Relaxed surfaces of GaHf4N2PbTl (P3m1)

Miller indices refer to the conventional cell with roughly a = 3.2 Å, c = 17.4 Å. A slab's termination, or an adsorbate's site, needn't be the most stable one. Unless it was free, the lattice is the bulk crystal's, which may come from another functional.

A (0001) slab (GaHf4N2PbTl), relaxed in r2SCAN with the first 4 atoms held:
9
Lattice="3.2233 0 0 -1.6116 2.7914 0 0 0 29.6585" pbc="T T F"
Ga 1.612 0.93 12.231
Hf 0 1.861 14.412
N 0 0 15.729
Hf 1.612 0.93 17.005
Tl 1.612 0.93 7.366
Hf 0 1.861 10.024
N 0 1.861 18.28
Hf 0 0 19.579
Pb 1.612 0.93 22.223
